Relaxed structures from a DFT study of gaseous SiH3(OEt); name: ethoxysilane

They can include metastable forms and fragments. An ion may have rearranged or come apart. Learned potentials proposed many of the starting structures.

The neutral form of SiH3(OEt) (2 C, 8 H, 1 O and 1 Si atoms, singlet), relaxed in ωB97X-D3(BJ):
12
pbc="F F F"
Si -0.522 -1.972 -0.309
H -1.858 -2.462 -0.708
H -0.123 -2.568 0.995
H 0.495 -2.368 -1.321
C 0.075 1.921 0.186
C 0.49 0.464 0.171
O -0.628 -0.336 -0.196
H -0.277 2.226 -0.802
H -0.732 2.079 0.904
H 0.922 2.553 0.466
H 1.307 0.305 -0.546
H 0.852 0.158 1.162

The cation of SiH3(OEt) (2 C, 8 H, 1 O and 1 Si atoms, charge +1, doublet), relaxed in ωB97X-D3(BJ):
12
pbc="F F F"
Si 0.034 -1.727 0.978
H -1.116 -2.371 0.327
H 0.11 -1.888 2.438
H 1.313 -1.832 0.256
C -0.333 1.026 -1.26
C 0.294 0.963 0.242
O -0.405 -0.012 0.861
H -0.122 0.085 -1.764
H -1.399 1.226 -1.185
H 0.211 1.858 -1.71
H 1.359 0.74 0.132
H 0.055 1.933 0.686
